Relaxed structures from a DFT study of MoCl2 adsorbed on Si-terminated tetragonal MoSi2(112)

They can include metastable forms and reference structures, such as a clean host or a free molecule. Learned potentials proposed many of the starting structures, and made any amorphous part.

A slab (Cl2Mo25Si60), relaxed in rev-vdW-DF2 with the first 48 atoms held:
87
Lattice="12.8556 0 0 -3.222 9.6417 0 0 0 25" pbc="T T F"
Si 3.178 3.18 6
Si 9.606 3.18 6
Si -0.039 6.394 6
Si 6.389 6.394 6
Si 3.172 9.608 6
Si 9.6 9.608 6
Si 5.609 2.397 6.673
Si 12.036 2.397 6.673
Si 2.392 5.611 6.673
Si 8.82 5.611 6.673
Si -0.825 8.825 6.673
Si 5.603 8.825 6.673
Mo 1.581 1.583 7.321
Mo 8.009 1.583 7.321
Mo 4.793 4.797 7.321
Mo 11.22 4.797 7.321
Mo 1.576 8.011 7.321
Mo 8.004 8.011 7.321
Si 3.982 0.769 7.968
Si 10.41 0.769 7.968
Si 0.765 3.983 7.968
Si 7.193 3.983 7.968
Si 3.977 7.197 7.968
Si 10.404 7.197 7.968
Si 3.196 3.199 8.641
Si 9.624 3.199 8.641
Si -0.02 6.413 8.641
Si 6.407 6.413 8.641
Si 3.191 9.627 8.641
Si 9.619 9.627 8.641
Mo 5.597 2.385 9.289
Mo 12.024 2.385 9.289
Mo 2.38 5.599 9.289
Mo 8.808 5.599 9.289
Mo -0.836 8.813 9.289
Mo 5.591 8.813 9.289
Si 1.57 1.571 9.937
Si 7.997 1.571 9.937
Si 4.781 4.785 9.937
Si 11.209 4.785 9.937
Si 1.564 7.999 9.937
Si 7.992 7.999 9.937
Si 4 0.787 10.609
Si 10.428 0.787 10.609
Si 0.784 4.001 10.609
Si 7.212 4.001 10.609
Si 3.995 7.215 10.609
Si 10.423 7.215 10.609
Mo 6.396 6.4 11.24
Mo 3.185 3.189 11.258
Mo 9.612 3.207 11.261
Mo -0.014 6.395 11.251
Mo 3.189 9.623 11.276
Mo 9.61 9.616 11.298
Si 5.603 2.406 11.844
Si 12.012 2.413 11.847
Si 2.389 5.62 11.844
Si 8.834 5.602 11.847
Si -0.823 8.809 11.848
Si 5.602 8.826 11.85
Si 8.005 8.003 12.567
Si 1.595 1.581 12.69
Si 8.022 1.571 12.745
Si 4.797 4.783 12.716
Si 11.214 4.789 12.788
Si 1.573 7.993 12.759
Mo 4.006 0.808 13.17
Mo 10.425 0.804 13.166
Mo 0.81 4.015 13.169
Mo 7.228 4.016 13.172
Mo -2.4 7.211 13.163
Mo 4.016 7.235 13.176
Si 6.406 6.395 13.831
Si 3.21 3.147 13.857
Si 9.624 3.171 13.863
Si -0.01 6.378 13.855
Si 3.187 9.58 13.871
Si 9.554 9.517 14.001
Si -0.624 2.303 14.287
Si 5.796 2.339 14.31
Si 2.611 5.525 14.314
Si -0.722 8.807 14.305
Si 8.824 5.695 14.409
Si 5.729 8.8 14.418
Mo 7.963 7.939 15.055
Cl 8.691 6.045 16.649
Cl 6.07 8.659 16.658

A slab (Cl2Mo25Si60), relaxed in rev-vdW-DF2 with the first 48 atoms held:
87
Lattice="12.8556 0 0 -3.222 9.6417 0 0 0 25" pbc="T T F"
Si 3.178 3.18 6
Si 9.606 3.18 6
Si -0.039 6.394 6
Si 6.389 6.394 6
Si 3.172 9.608 6
Si 9.6 9.608 6
Si 5.609 2.397 6.673
Si 12.036 2.397 6.673
Si 2.392 5.611 6.673
Si 8.82 5.611 6.673
Si -0.825 8.825 6.673
Si 5.603 8.825 6.673
Mo 1.581 1.583 7.321
Mo 8.009 1.583 7.321
Mo 4.793 4.797 7.321
Mo 11.22 4.797 7.321
Mo 1.576 8.011 7.321
Mo 8.004 8.011 7.321
Si 3.982 0.769 7.968
Si 10.41 0.769 7.968
Si 0.765 3.983 7.968
Si 7.193 3.983 7.968
Si 3.977 7.197 7.968
Si 10.404 7.197 7.968
Si 3.196 3.199 8.641
Si 9.624 3.199 8.641
Si -0.02 6.413 8.641
Si 6.407 6.413 8.641
Si 3.191 9.627 8.641
Si 9.619 9.627 8.641
Mo 5.597 2.385 9.289
Mo 12.024 2.385 9.289
Mo 2.38 5.599 9.289
Mo 8.808 5.599 9.289
Mo -0.836 8.813 9.289
Mo 5.591 8.813 9.289
Si 1.57 1.571 9.937
Si 7.997 1.571 9.937
Si 4.781 4.785 9.937
Si 11.209 4.785 9.937
Si 1.564 7.999 9.937
Si 7.992 7.999 9.937
Si 4 0.787 10.609
Si 10.428 0.787 10.609
Si 0.784 4.001 10.609
Si 7.212 4.001 10.609
Si 3.995 7.215 10.609
Si 10.423 7.215 10.609
Mo 6.395 6.401 11.242
Mo 3.184 3.188 11.259
Mo 9.613 3.204 11.268
Mo -0.013 6.396 11.254
Mo 3.187 9.626 11.273
Mo 9.611 9.614 11.301
Si 5.606 2.406 11.844
Si 2.389 5.617 11.844
Si -0.825 8.815 11.846
Si 12.009 2.411 11.852
Si 8.833 5.603 11.851
Si 5.599 8.825 11.851
Si 8.01 7.992 12.571
Si 1.601 1.581 12.685
Si 4.793 4.789 12.715
Si 8.025 1.575 12.762
Si 11.217 4.792 12.771
Si 1.574 7.998 12.751
Mo -2.388 7.219 13.15
Mo 4.01 0.813 13.17
Mo 10.431 0.777 13.174
Mo 0.811 4.015 13.169
Mo 7.223 4.034 13.177
Mo 4.005 7.235 13.171
Si 3.206 3.159 13.857
Si 9.643 3.173 13.872
Si -0.006 6.377 13.858
Si 6.381 6.417 13.859
Si 3.192 9.598 13.863
Si 9.586 9.504 14.018
Si -0.584 2.264 14.287
Si 5.74 2.389 14.315
Si 2.584 5.547 14.318
Si 8.797 5.738 14.333
Si -0.684 8.789 14.31
Si 5.699 8.793 14.432
Mo 7.999 7.978 15.14
Cl 5.922 8.75 16.622
Cl 9.114 7.759 17.181

A slab (Cl2Mo25Si60), relaxed in rev-vdW-DF2 with the first 48 atoms held:
87
Lattice="12.8556 0 0 -3.222 9.6417 0 0 0 25" pbc="T T F"
Si 3.178 3.18 6
Si 9.606 3.18 6
Si -0.039 6.394 6
Si 6.389 6.394 6
Si 3.172 9.608 6
Si 9.6 9.608 6
Si 5.609 2.397 6.673
Si 12.036 2.397 6.673
Si 2.392 5.611 6.673
Si 8.82 5.611 6.673
Si -0.825 8.825 6.673
Si 5.603 8.825 6.673
Mo 1.581 1.583 7.321
Mo 8.009 1.583 7.321
Mo 4.793 4.797 7.321
Mo 11.22 4.797 7.321
Mo 1.576 8.011 7.321
Mo 8.004 8.011 7.321
Si 3.982 0.769 7.968
Si 10.41 0.769 7.968
Si 0.765 3.983 7.968
Si 7.193 3.983 7.968
Si 3.977 7.197 7.968
Si 10.404 7.197 7.968
Si 3.196 3.199 8.641
Si 9.624 3.199 8.641
Si -0.02 6.413 8.641
Si 6.407 6.413 8.641
Si 3.191 9.627 8.641
Si 9.619 9.627 8.641
Mo 5.597 2.385 9.289
Mo 12.024 2.385 9.289
Mo 2.38 5.599 9.289
Mo 8.808 5.599 9.289
Mo -0.836 8.813 9.289
Mo 5.591 8.813 9.289
Si 1.57 1.571 9.937
Si 7.997 1.571 9.937
Si 4.781 4.785 9.937
Si 11.209 4.785 9.937
Si 1.564 7.999 9.937
Si 7.992 7.999 9.937
Si 4 0.787 10.609
Si 10.428 0.787 10.609
Si 0.784 4.001 10.609
Si 7.212 4.001 10.609
Si 3.995 7.215 10.609
Si 10.423 7.215 10.609
Mo 6.396 6.399 11.243
Mo 3.185 3.188 11.258
Mo 9.613 3.21 11.261
Mo -0.017 6.397 11.254
Mo 3.191 9.619 11.278
Mo 9.608 9.618 11.299
Si 5.605 2.4 11.842
Si 12.024 2.407 11.845
Si 2.388 5.623 11.845
Si 8.823 5.604 11.849
Si -0.813 8.799 11.85
Si 5.603 8.827 11.85
Si 7.992 8.015 12.569
Si 1.583 1.593 12.691
Si 8.023 1.571 12.736
Si 4.797 4.78 12.719
Si 11.211 4.806 12.772
Si 1.572 7.998 12.792
Mo 4.007 0.808 13.171
Mo 10.436 0.821 13.151
Mo 0.806 4.021 13.169
Mo 7.228 4.006 13.169
Mo 4.039 7.226 13.181
Mo 10.42 7.216 13.171
Si 3.202 3.154 13.857
Si 9.616 3.194 13.859
Si -0.034 6.413 13.866
Si 6.428 6.372 13.861
Si 3.202 9.596 13.868
Si 9.527 9.581 14.016
Si -0.751 2.438 14.304
Si 5.752 2.371 14.313
Si 2.586 5.542 14.313
Si 5.771 8.775 14.338
Si -0.879 8.954 14.299
Si 8.811 5.677 14.427
Mo 8.005 7.989 15.137
Cl 8.77 5.922 16.618
Cl 7.836 9.129 17.17
